Monoclinic Ba2ScBiO2Te3 from first principles

This crystal was built from Ba2Bi2O2Te3 (C2/m; itself a constructed crystal) by replacing 50% of the Bi by Sc in an ordered pattern.

We optimised the atoms and lattice with plane-wave r2SCAN in VASP, keeping the symmetry. We then ran the hybrid HSE06 (VASP) on the result. For comparison we relaxed it with PBEsol (VASP).

Computing times, on virtual CPUs of a shared Intel Xeon server
Method | k-points | One run
r2SCAN (VASP) | 6×6×6 | not given
r2SCAN (GPAW) | 6×6×6 | 29 min on 8 CPUs
PBEsol (VASP) | 6×6×6 | not given
TPSS (VASP) | 6×6×6 | not given
HSE06 (VASP) | 4×4×4 | not given
One run is the wall time to compute the 9-atom cell from scratch, at fixed geometry with those k-points, plus any analysis of its bands, orbitals and charges, which differs between methods.

Spin-orbit coupling is left out of the properties listed below, though the crystal holds Bi and Te.

Band gap (eV): r2SCAN gives 2.07, HSE06 gives 2.54, PBEsol gives 1.62
Formation energy (eV/atom): r2SCAN gives −2.002, PBEsol gives −1.815
Volume per atom (Å³): r2SCAN gives 29.03, PBEsol gives 27.68
Harmonic-mean electron mass (m_e): r2SCAN gives 0.816, PBEsol gives 0.668
Harmonic-mean hole mass (m_e): r2SCAN gives 0.67

In r2SCAN the gap is indirect; the valence edge is mainly Te p; the conduction edge is mainly Sc d.

At 0 K, the machine-learned potential SevenNet-0 finds no imaginary vibration in a supercell of 18 atoms. Its r2SCAN energy of mixing from Ba2Bi2O2Te3 and Ba2Sc2O2Te3 in the C2/m structure is +10 meV/atom.

The crystal is monoclinic, Cm (No. 8), with a = 14.446 Å, b = 4.316 Å, c = 9.888 Å, β = 122.1°. Its sites are O 2a (0.6835, 0, 0.339), 2a (0.3087, 0, 0.643); Te 2a (0.0159, 0, 0.999), 2a (0.6436, 0, 0.762), 2a (0.3529, 0, 0.251); Ba 2a (0.8864, 0, 0.587), 2a (0.1054, 0, 0.402); Sc 2a (0.6848, 0, 0.150); Bi 2a (0.3188, 0, 0.866).